Relaxed surfaces of LiRuIn2 (Fm-3m)

Miller indices refer to the conventional cell with roughly a = 6.4 Å. A slab's termination, or an adsorbate's site, needn't be the most stable one. Unless it was free, the lattice is the bulk crystal's, which may come from another functional.

A (111) slab (16 In, 8 Li and 8 Ru atoms), relaxed in PBEsol:
32
Lattice="4.5434 0 0 0 7.8693 0 0 0 29.2586" pbc="T T F"
Li 0 0.006 7.267
In 0 2.702 8.142
In 2.272 6.42 8.149
Ru 2.272 1.228 9.069
Ru 0 5.276 9.212
In 2.272 3.869 9.845
In 0 0.02 10.018
Li 2.272 6.501 10.934
Li 0 2.657 10.961
In 2.272 1.294 11.81
In 0 5.246 11.902
Ru 2.272 3.91 12.732
Ru 0 0.013 12.799
In 0 2.633 13.733
In 2.272 6.543 13.696
Li 2.272 1.294 14.575
Li 0 5.264 14.683
In 2.272 3.924 15.525
In 0 0.015 15.562
Ru 0 2.648 16.527
Ru 2.272 6.545 16.46
In 2.272 1.312 17.356
In 0 5.264 17.449
Li 0 0.056 18.325
Li 2.272 3.901 18.297
In 2.272 6.538 19.241
In 0 2.689 19.414
Ru 2.272 1.282 20.047
Ru 0 5.329 20.19
In 0 0.138 21.109
In 2.272 3.856 21.116
Li 2.272 6.551 21.991

A (111) slab (8 In, 4 Li and 4 Ru atoms), relaxed in PBEsol with the first 6 atoms held:
16
Lattice="4.5434 0 0 -2.2717 3.9347 0 0 0 28.3312" pbc="T T F"
Ru 2.272 1.312 11.847
In 0 0 12.774
Li 0 2.623 13.702
In 2.272 1.312 14.629
Ru 0 0 15.557
In 0 2.623 16.484
In 0 0 7.234
Ru 0 2.623 8.257
In 2.272 1.312 8.96
Li 0 0 10.018
In 0 2.623 10.936
Li 2.272 1.312 17.377
In 0 0 18.339
Ru 0 2.623 19.25
In 2.272 1.312 20.153
Li 0 0 21.097

A (110) slab (14 In, 7 Li and 7 Ru atoms), relaxed in PBEsol:
28
Lattice="4.5434 0 0 0 6.4253 0 0 0 28.0501" pbc="T T F"
Li 0 0 7.099
In 2.272 1.711 7.122
In 2.272 4.714 7.122
Ru 0 3.213 7.388
Ru 2.272 0 9.405
In 0 1.594 9.506
Li 2.272 3.213 9.501
In 0 4.832 9.506
In 2.272 1.589 11.728
In 2.272 4.836 11.728
Li 0 0 11.765
Ru 0 3.213 11.793
Ru 2.272 0 14.025
In 0 1.594 14.025
Li 2.272 3.213 14.025
In 0 4.831 14.025
Li 0 0 16.285
In 2.272 1.589 16.322
Ru 0 3.213 16.257
In 2.272 4.836 16.322
In 0 1.594 18.544
Li 2.272 3.213 18.549
In 0 4.832 18.544
Ru 2.272 0 18.645
Ru 0 3.213 20.662
In 2.272 1.711 20.928
In 2.272 4.714 20.928
Li 0 0 20.951

A (331) slab (28 In, 14 Li and 14 Ru atoms), relaxed in PBEsol:
56
Lattice="9.0867 0 0 2.2717 9.902 0 0 0 24.7384" pbc="T T F"
Li 2.267 9.818 7.25
In 8.977 8.347 7.611
In 4.652 8.36 7.621
Ru 2.267 6.885 8.125
In 4.501 5.348 8.221
In 9.129 5.32 8.238
Ru 6.818 6.748 8.184
Li 6.79 3.648 8.518
Li 2.301 3.592 8.565
In 4.551 1.909 8.94
In 9.085 2.056 9.009
Ru 2.231 0.537 9.481
Ru 6.865 0.524 9.465
In 6.818 8.916 9.734
In 2.279 8.86 9.884
Li 4.575 7.322 10.233
Li 9.064 7.306 10.221
In 2.274 5.72 10.533
In 6.818 5.687 10.583
Ru 4.539 4.122 10.792
Ru 9.097 4.141 10.872
In 6.806 2.608 11.24
In 2.283 2.61 11.28
Li 4.552 1.039 11.624
Li 9.08 1.093 11.622
In 4.536 9.435 12.026
In 9.096 9.405 12.003
Ru 6.806 7.851 12.324
Ru 2.281 7.784 12.414
In 4.551 6.2 12.712
In 9.078 6.23 12.735
Li 6.821 4.64 13.116
Li 2.263 4.694 13.114
In 4.532 3.123 13.458
In 9.096 3.125 13.498
Ru 2.276 1.61 13.946
Ru 6.805 1.592 13.867
In 4.541 0.012 14.206
In 9.084 0.045 14.155
Li 4.512 8.313 14.506
Li 9.11 8.329 14.517
In 6.808 6.775 14.854
In 2.269 6.719 15.004
Ru 4.584 5.196 15.257
Ru 9.036 5.209 15.274
In 6.816 3.677 15.729
In 2.264 3.824 15.799
Li 4.514 2.14 16.173
Li 9.112 2.085 16.221
In 2.314 0.385 16.517
In 6.773 0.413 16.5
Ru 6.82 8.75 16.614
Ru 2.269 8.886 16.555
In 4.435 7.275 17.117
In 9.196 7.288 17.128
Li 6.819 5.817 17.488

A (211) slab (16 In, 8 Li and 8 Ru atoms), relaxed in PBEsol:
32
Lattice="4.5434 0 0 0 11.1289 0 0 0 23.6009" pbc="T T F"
Li 0 0.13 7.064
In 0 8.241 7.242
In 0 2.884 7.255
Ru 0 5.618 7.537
In 2.272 4.619 8.434
In 2.272 10.237 8.399
Ru 2.272 1.835 8.482
Li 2.272 7.291 8.524
In 0 0.949 9.785
Ru 0 9.321 9.805
Li 0 3.792 9.899
In 0 6.523 9.991
Li 2.272 11.099 11.043
In 2.272 2.769 11.054
In 2.272 8.352 11.132
Ru 2.272 5.54 11.224
Ru 0 1.879 12.377
In 0 4.65 12.547
In 0 10.196 12.469
Li 0 7.449 12.558
In 2.272 0.896 13.609
Li 2.272 3.627 13.702
In 2.272 6.471 13.816
Ru 2.272 9.227 13.796
Li 0 0.129 15.077
Ru 0 5.584 15.119
In 0 2.8 15.167
In 0 8.311 15.202
Ru 2.272 1.802 16.064
In 2.272 4.535 16.346
In 2.272 10.307 16.359
Li 2.272 7.29 16.537
